Relaxed structures: amorphous Hf53Nb47 oxide

A learned potential made each cell by melting and quenching, and DFT then relaxed it at 0 K.

A cell of the glass, with its volume free (Hf16Nb14O67), relaxed in r2SCAN+rVV10:
97
Lattice="10.8075 0 0 0 10.8075 0 0 0 10.8075" pbc="T T T"
Hf 7.132 9.794 0.004
O 3.725 9.191 0.273
O 9.067 9.405 0.256
O 1.115 4.934 0.375
O 7.726 0.999 0.475
O 10.721 1.351 0.498
Nb 3.682 0.47 0.635
O 10.514 7.359 0.729
O 6.228 8.053 0.745
O 9.314 3.683 0.825
Nb 10.156 5.3 0.93
O 3.532 3.937 1.015
O 4.226 6.482 1.038
Nb 6.43 6.146 1.065
O 6.373 3.706 1.184
O 5.624 10.558 1.279
Nb 6.388 1.89 1.497
O 2.347 1.549 1.576
O 8.125 6.128 1.63
Nb 4.518 8.545 1.997
Hf 9.802 8.675 2.049
O 0.52 10.066 2.007
Nb 0.383 1.25 2.27
O 4.586 1.785 2.283
O 3.387 10.239 2.454
Nb 3.088 3.219 2.683
O 1.076 3.098 2.822
O 10.572 5.584 2.76
O 5.62 6.994 2.924
O 9.529 1.614 3.018
O 8.063 8.793 2.977
O 3.137 7.8 3.072
O 6.849 1.391 3.291
O 4.796 4.263 3.327
Hf 1.713 9.386 3.633
O 2.477 4.967 3.669
O 10.784 8.258 3.731
O 5.457 9.345 3.652
Hf 4.829 0.478 3.889
O 1.076 0.498 4.12
Nb 0.515 4.597 4.194
Nb 4.37 5.838 4.181
O 3.436 2.151 4.391
O 9.322 3.974 4.438
Hf 6.918 8.004 4.385
Nb 8.31 2.267 4.479
O 6.243 6.091 4.921
O 3.307 10.423 5.01
O 8.628 7.096 5.198
O 6.897 3.422 5.299
O 1.028 3.158 5.458
O 0.523 5.857 5.516
O 1.556 8.538 5.463
O 5.565 1.123 5.625
Hf 7.914 5.184 5.686
O 3.848 7.076 5.659
Hf 2.01 1.248 5.813
O 8.864 1.36 5.822
O 4.226 4.663 5.901
Hf 10.489 7.751 5.867
Nb 4.921 2.785 6.248
O 6.392 8.797 6.243
Hf 3.299 8.92 6.371
O 10.059 9.716 6.478
O 3.341 2.173 6.989
O 9.452 4.576 6.971
O 0.575 1.641 7.327
O 1.932 10.378 7.26
Hf 0.418 3.731 7.373
O 7.153 5.481 7.454
Hf 3.531 5.94 7.484
O 10.121 7.332 7.771
O 2.47 7.655 7.769
Nb 10.775 10.67 7.842
O 5.559 3.153 7.919
O 1.886 4.881 7.877
Nb 6.112 8.627 8.084
O 4.235 9.475 8.086
O 5.102 7.091 8.28
Hf 8.412 4.734 8.739
O 9.368 0.529 8.877
O 10.136 3.4 9.057
O 7.719 8.223 9.18
O 0.49 9.345 9.231
O 6.267 10.254 9.161
Hf 2.567 9.086 9.305
O 3.969 4.925 9.369
O 7.519 3.107 9.527
Hf 9.722 7.937 9.622
Hf 5.533 3.602 9.844
O 2.632 0.298 9.972
O 9.342 5.949 9.988
Hf 9.225 2.042 10.206
O 6.55 5.46 10.163
O 2.261 7.222 10.205
O 5.018 1.809 10.652
Nb 2.884 5.619 10.803

A cell of the glass, with its volume free (Hf16Nb14O67), relaxed in r2SCAN+rVV10:
97
Lattice="10.8494 0 0 0 10.8494 0 0 0 10.8494" pbc="T T T"
O 3.035 0.023 0.06
Nb 4.934 4.051 0.058
O 0.883 4.585 0.153
O 8.387 6.532 0.231
O 3.128 7.951 0.19
Nb 10.266 8.594 0.572
O 5.519 2.228 0.701
Nb 0.264 3.069 0.885
O 3.371 3.133 0.899
O 9.224 3.609 0.988
O 1.418 1.423 1.124
O 5.943 8.027 1.077
Nb 3.718 1.268 1.279
O 5.397 5.295 1.339
O 7.785 0.753 1.355
O 5.103 10.652 1.415
O 2.726 5.766 1.515
O 8.469 8.94 1.66
O 10.753 9.972 1.804
O 10.501 7.161 1.979
Nb 6.892 9.718 1.998
O 10.267 1.836 2.654
O 1.134 3.798 2.741
Hf 5.849 6.763 2.762
Hf 0.944 0.24 2.986
O 3.018 0.932 2.973
Nb 8.278 1.603 3.05
O 7.89 6.851 2.98
O 7.12 2.952 3.237
Nb 2.545 5.118 3.153
Nb 9.598 6.59 3.501
O 9.506 4.679 3.625
O 6.045 8.769 3.562
O 1.881 9.32 3.668
O 7.576 10.819 3.735
O 4.096 6.307 3.811
O 3.63 3.761 4.138
O 6.314 5.314 4.126
O 1.293 6.188 4.054
Hf 10.794 3.176 4.337
O 5.095 0.705 4.539
O 1.41 1.843 4.719
O 10.673 10.747 4.722
O 8.995 2.37 4.757
Hf 3.559 1.825 4.861
O 10.253 7.768 4.851
Nb 1.44 8.046 4.905
Hf 7.807 4.155 5.003
Hf 6.282 10.145 5.328
Nb 4.802 5.322 5.473
O 8.448 6.011 5.597
O 2.929 7.493 5.836
O 6.013 3.869 6.039
O 10.777 4.383 5.97
O 2.672 0.325 6.134
O 7.841 9.03 6.124
Nb 0.774 0.293 6.266
O 1.065 9.122 6.449
O 5.417 6.677 6.538
O 4.827 9.455 6.569
O 3.452 4.762 6.669
O 4.19 2.218 6.786
Nb 8.636 7.485 6.766
O 6.329 0.713 6.89
O 10.658 1.853 6.925
O 8.3 3.477 6.942
Hf 6.601 2.554 7.596
Nb 10.406 3.592 7.594
O 10.254 7.637 7.634
Hf 4.052 7.846 7.568
Hf 4.185 0.276 7.655
Hf 3.243 3.483 8.183
O 0.485 10.648 8.172
O 1.249 3.899 8.275
O 7.667 7.083 8.293
O 2.361 7.074 8.513
Hf 0.918 8.574 8.559
O 3.125 9.52 8.569
O 2.671 1.546 8.712
O 9.526 4.715 8.947
O 5.14 3.112 9
O 7.721 1.93 9.148
O 5.341 8.035 9.212
O 5.136 0.252 9.4
O 3.587 4.903 9.768
Hf 1.28 0.673 9.874
O 9.093 8.899 9.994
O 10.801 2.173 10.063
Hf 7.287 7.937 10.077
O 6.828 4.408 10.216
O 0.391 7.258 10.247
O 0.76 9.627 10.361
Hf 6.699 0.983 10.46
Nb 8.571 4.794 10.515
Hf 2.155 6.321 10.461
Hf 4.451 9.307 10.581
O 6.802 9.817 10.666

A cell of the glass, with its volume free (Hf16Nb14O67), relaxed in r2SCAN+rVV10:
97
Lattice="10.79 0 0 0 10.79 0 0 0 10.79" pbc="T T T"
Nb 7.982 5.382 0.011
O 2.028 3.207 0.284
O 8.523 3.47 0.344
O 6.007 6.012 0.273
O 7.382 1.326 0.43
O 5.782 10.181 0.733
Nb 3.458 2.168 0.786
O 3.181 6.638 0.925
Nb 7.629 10.061 1.124
O 3.873 4.202 1.745
O 9.182 0.373 1.817
Nb 0.265 0.969 1.784
O 7.996 5.803 1.896
Nb 8.246 2.216 1.951
O 6.596 3.275 2.125
O 10.129 2.607 2.153
O 8.059 8.508 2.175
O 3.459 9.267 2.313
O 1.911 1.788 2.535
Nb 3.925 7.479 2.46
O 4.352 1.54 2.562
O 0.661 10.101 2.643
O 5.684 8.352 2.785
O 6.982 0.339 2.873
Nb 5.207 4.064 3.036
O 5.433 5.967 2.969
Hf 5.043 10.357 3.057
Nb 7.298 7.068 3.193
O 8.255 2.108 3.893
O 3.056 7.098 4.012
Nb 2.833 1.775 4.204
O 8.799 6.737 4.244
O 3.952 3.422 4.391
Hf 0.371 9.514 4.484
O 3.709 0.101 4.599
O 6.577 4.334 4.611
O 9.221 9.939 4.648
O 0.643 7.478 4.69
Nb 7.781 0.337 4.834
O 6.185 9.916 4.799
O 1.219 0.63 4.981
O 6.42 7.268 5.134
O 9.937 3.906 5.161
O 1.701 3.003 5.297
Hf 10.313 5.872 5.272
O 6.335 1.781 5.403
Hf 8.092 3.29 5.652
O 9.157 1.458 6.039
Nb 2.455 7.296 5.981
O 1.706 9.153 6
O 1.473 5.442 6.087
Hf 5.903 5.56 6.104
O 3.916 5.864 6.109
Hf 0.232 2.108 6.413
O 4.056 8.488 6.388
O 3.628 1.876 6.451
Hf 3.071 4.02 6.517
O 7.931 5.143 6.58
Hf 6.125 8.834 6.585
Hf 2.959 10.592 6.648
O 7.333 10.65 6.779
O 5.091 3.784 7.039
Nb 5.584 1.857 7.106
O 10.191 6.441 7.149
O 8.195 8.335 7.257
O 4.867 10.757 7.385
O 7.329 2.706 7.523
O 1.459 0.927 7.611
O 6.194 6.779 7.731
O 10.755 3.506 7.752
O 1.921 7.165 7.861
Hf 8.379 6.487 8.011
O 10.435 9.853 8.204
Hf 8.543 10.062 8.337
O 2.515 4.241 8.399
Hf 0.674 5.282 8.356
O 2.913 9.708 8.605
O 6.192 9.09 8.762
O 8.879 1.309 8.981
O 5.959 1.337 9.086
O 4.116 6.18 9.222
Hf 1.118 10.537 9.318
O 7.149 4.422 9.351
Nb 7.578 2.436 9.542
O 9.563 5.594 9.545
Hf 4.764 10.351 9.548
Nb 5.658 7.197 9.633
O 7.694 7.152 9.835
Hf 2.475 7.691 9.794
O 1.489 5.89 10.104
O 4.358 8.462 10.348
O 8.395 9.691 10.316
O 4.517 3.116 10.418
O 1.149 8.912 10.444
Hf 3.211 4.817 10.526
O 3.271 0.578 10.576
O 0.461 0.943 10.782

A cell of the glass, with its volume free (Hf16Nb14O67), relaxed in r2SCAN+rVV10:
97
Lattice="10.969 0 0 0 10.969 0 0 0 10.969" pbc="T T T"
Hf 1.8 2.671 0.136
O 7.568 3.452 0.075
O 0.112 6.906 0.079
Nb 2.132 6.927 0.099
Hf 5.741 0.003 0.181
Nb 5.763 3.25 0.243
O 7.879 7.886 0.682
O 1.891 8.707 0.834
O 3.676 6.443 0.945
O 3.479 3.198 0.96
O 1.545 0.822 1.095
Hf 9.247 3.449 1.206
O 9.856 9.36 1.346
O 6.105 1.716 1.388
O 4.128 0.021 1.49
O 0.293 3.033 1.548
O 5.568 4.565 1.526
O 7.091 10.386 1.558
O 9.716 5.324 1.784
O 9.334 1.386 1.862
Nb 2.676 10.038 1.939
Hf 3.717 4.821 2.201
Nb 8.234 8.967 2.225
O 1.572 5.608 2.345
Hf 0.255 1.246 2.646
Hf 7.456 1.137 2.855
O 8.043 3.242 2.886
O 3.596 8.729 2.949
Nb 10.883 5.92 3.09
O 9.311 7.489 3.287
O 6.765 8.007 3.369
O 1.669 10.722 3.397
O 8.142 10.339 3.718
O 4.52 5.894 3.781
O 5.692 0.988 4.027
O 3.383 3.75 3.952
O 0.656 7.516 4.145
Hf 4.906 7.861 4.14
O 7.809 5.381 4.153
O 10.405 4.556 4.33
O 10.428 0.236 4.405
O 0.963 2.191 4.372
Nb 8.088 7.079 4.739
O 8.154 1.68 4.755
Nb 8.409 3.611 4.835
Nb 3.52 4.965 5.335
O 4.851 9.53 5.27
Hf 1.234 0.144 5.386
O 1.622 5.387 5.421
Nb 5.079 0.319 5.58
O 3.474 7.045 5.621
Hf 8.846 10.861 5.613
O 3.21 0.877 5.669
O 6.298 7.229 5.729
Nb 1.623 7.554 5.707
O 8.644 8.856 5.735
Hf 0.715 3.554 5.831
O 2.059 9.332 5.933
O 7.075 3.797 6.036
O 9.701 3.067 6.25
O 8.98 6.471 6.304
O 6.803 0.05 6.516
O 2.693 3.468 6.567
O 4.828 4.997 6.742
O 10.635 10.081 6.719
O 0.995 1.376 7.081
O 5.209 2.15 7.248
O 0.544 7.286 7.219
Hf 9.629 8.104 7.38
Hf 3.149 1.793 7.596
Nb 6.356 7.249 7.607
O 9.028 0.822 7.72
Nb 6.021 3.968 7.812
O 0.192 4.168 7.846
O 4.185 10.805 7.842
O 4.717 7.992 8.073
O 7.643 8.382 8.118
Hf 9.641 2.768 8.327
O 6.928 5.624 8.303
Hf 6.877 0.897 8.356
O 7.615 2.859 8.446
Nb 0.049 10.943 8.488
Nb 3.519 9.31 8.805
O 1.735 10.246 8.854
O 9.551 6.839 9.048
O 10.028 9.452 9.169
O 2.509 2.116 9.385
Hf 10.964 5.419 9.396
O 2.481 7.6 9.387
O 5.16 4.017 9.466
O 10.727 1.496 9.55
O 7.118 10.53 9.72
O 5.522 1.543 9.895
O 9.872 3.955 10.102
O 4.359 9.591 10.347
O 1.656 4.95 10.465
Hf 9.569 8.156 10.671

A cell of the glass, with its volume free (Hf16Nb14O67), relaxed in r2SCAN+rVV10:
97
Lattice="10.7196 0 0 0 10.7196 0 0 0 10.7196" pbc="T T T"
O 8.323 5.313 0.042
O 2.591 10.309 0.058
Hf 7.049 6.949 0.302
O 1.344 7.564 0.337
O 7.081 2.005 0.395
O 8.861 7.942 0.37
O 8.934 0.043 0.474
O 0.58 4.936 0.989
O 9.188 3.172 1.107
Nb 5.443 1.489 1.197
Nb 10.329 8.486 1.219
Nb 4.281 9.105 1.225
O 3.2 5.104 1.34
O 5.728 5.671 1.326
O 5.957 8.465 1.434
Hf 1.705 0.686 1.55
O 2.119 2.691 1.657
O 4.918 3.261 1.809
Nb 1.959 6.414 1.804
Hf 8.499 1.468 1.928
Hf 9.415 5.08 1.952
O 3.28 7.805 2.222
O 1.214 9.505 2.188
O 3.878 0.24 2.254
O 10.485 1.1 2.317
O 7.931 6.455 2.3
O 10.671 6.863 2.271
O 6.577 1.169 2.744
O 9.634 9.191 2.904
Hf 3.336 3.766 3.14
Nb 6.304 5.64 3.169
O 7.348 4.105 3.28
O 1.973 5.544 3.514
O 10.303 4.198 3.629
O 1.695 0.771 3.708
O 4.643 5.074 3.834
O 8.703 2.039 3.874
Hf 0.022 2.134 4.047
Nb 0.441 9.603 4.024
O 4.54 2.285 4.235
O 6.229 7.211 4.297
Hf 3.638 0.483 4.431
Hf 6.718 2.514 4.589
O 1.846 3.19 4.575
O 5.308 10.059 4.611
O 2.521 9.431 4.778
O 0.573 8.026 4.999
O 10.265 0.151 5.135
Hf 0.867 4.904 5.106
Nb 6.018 8.608 5.51
O 6.528 4.007 5.866
O 7.956 8.699 5.9
O 7.408 1.314 6.009
O 10.451 2.484 6.115
O 2.14 6.224 6.091
O 2.794 1.029 6.237
Nb 2.283 8.153 6.191
O 10.072 5.51 6.283
O 4.264 8.094 6.289
Hf 9.144 0.985 6.746
Nb 1.533 2 7.118
O 1.522 4.012 7.052
O 6.441 6.901 7.202
O 4.291 4.764 7.45
O 6.142 9.387 7.386
O 1.334 8.926 7.537
Hf 6.325 4.904 7.592
Nb 7.933 8.515 7.803
O 0.357 0.767 7.907
Nb 2.64 5.365 7.929
O 5.247 1.417 7.969
O 8.261 4.44 8.09
Nb 9.959 5.461 8.105
O 9.013 10.044 8.078
O 3.069 7.215 8.281
O 9.042 7.093 8.377
Hf 5.018 7.999 8.463
O 3.691 9.764 8.479
O 0.885 6.094 8.706
O 8.804 1.714 8.79
O 2.438 2.071 8.764
Nb 4.093 0.86 9.093
O 6.245 3.791 9.418
O 10.37 3.842 9.351
O 6.846 8.344 9.467
Hf 2.067 8.769 9.49
O 5.51 6.165 9.583
Nb 9.957 0.385 9.691
O 2.83 4.499 9.686
Hf 8.203 3.42 9.909
O 0.164 9.45 10.075
O 3.965 8.166 10.365
O 4.299 2.332 10.467
O 0.558 1.472 10.584
Hf 1.247 3.484 10.567
Hf 4.728 4.435 10.659
O 5.175 10.714 10.693

A cell of the glass, with its volume free (Hf16Nb14O67), relaxed in r2SCAN+rVV10:
97
Lattice="10.8278 0 0 0 10.8278 0 0 0 10.8278" pbc="T T T"
O 8.509 5.575 0.1
O 9.056 1.863 0.218
O 5.59 0.365 0.337
Hf 1.383 3.67 0.5
O 0.704 5.906 0.583
Nb 6.447 9.506 0.651
Nb 9.707 9.257 0.818
Nb 4.789 4.269 0.994
Nb 2.053 7.182 0.998
O 0.791 8.559 0.985
Hf 8.988 3.68 1.056
O 3.02 4.909 1.137
O 2.344 2.01 1.201
Hf 7.11 6.503 1.309
Hf 4.175 1.208 1.49
O 6.971 3.692 1.453
O 8.416 8.097 1.543
O 2.871 10.354 1.455
O 5.541 7.971 1.634
O 10.792 3.469 2.028
O 9.628 10.575 2.066
O 5.639 5.393 2.447
O 6.944 10.233 2.361
O 4.829 2.922 2.532
O 8.742 5.474 2.564
O 3.011 7.634 2.567
O 8.536 2.425 2.886
O 4.397 0.434 3.318
Nb 6.608 3.257 3.412
Hf 8.247 0.38 3.462
Hf 4.762 6.864 3.514
Hf 3.013 9.702 3.509
O 6.894 7.247 3.688
Hf 10.512 2.547 3.907
O 3.402 5.374 3.94
O 1.18 9.319 3.894
Nb 8.5 6.454 4.125
O 9.678 7.864 4.217
O 10.35 0.636 4.268
O 6.711 1.476 4.26
O 7.042 4.574 4.548
O 1.395 3.282 4.568
O 4.366 8.573 4.569
Hf 10.562 9.573 5.144
Nb 2.207 4.848 5.211
O 3.062 0.008 5.345
Hf 4.899 0.947 5.254
O 5.011 3.002 5.258
O 8.476 10.203 5.262
O 9.318 2.974 5.352
O 1.156 6.397 5.401
O 5.206 6.41 5.539
O 9.067 5.655 5.766
O 5.969 10.048 5.901
Nb 5.154 8.194 6.405
Hf 5.274 4.515 6.544
O 3.207 4.678 6.71
Hf 10.616 6.476 6.829
O 9.79 8.331 6.831
O 0.86 9.945 6.778
Hf 8.893 3.891 7.011
Nb 7.681 9.898 7.01
O 0.264 4.352 7.123
O 3.739 8.904 7.239
O 4.495 0.916 7.269
O 7.028 4.166 7.304
O 6.971 8.228 7.291
Hf 2.677 10.739 7.43
O 1.701 1.746 7.458
O 5.058 6.73 7.991
O 9.195 10.473 8.128
O 6.829 0.337 8.171
O 4.848 3.247 8.221
O 9.532 2.379 8.302
O 9.256 5.616 8.28
Nb 0.842 3.007 8.444
O 0.596 7.058 8.589
Hf 10.805 9.143 8.558
Nb 5.14 1.663 8.981
O 1.844 9.763 9.09
O 2.014 4.077 9.389
Nb 8.467 1.13 9.473
O 3.402 0.834 9.569
O 6.975 2.226 9.6
Nb 5.073 7.351 9.728
Nb 10.059 6.078 9.888
O 5.06 9.166 9.864
O 9.639 7.974 10.001
O 0.805 1.956 10.117
O 10.365 4.099 10.268
O 10.603 10.411 10.272
O 3.205 7.258 10.422
O 6.89 7.695 10.413
O 8.075 10.175 10.63
Hf 1.755 0.251 10.67
O 5.572 5.62 10.737
O 4.647 2.743 10.785
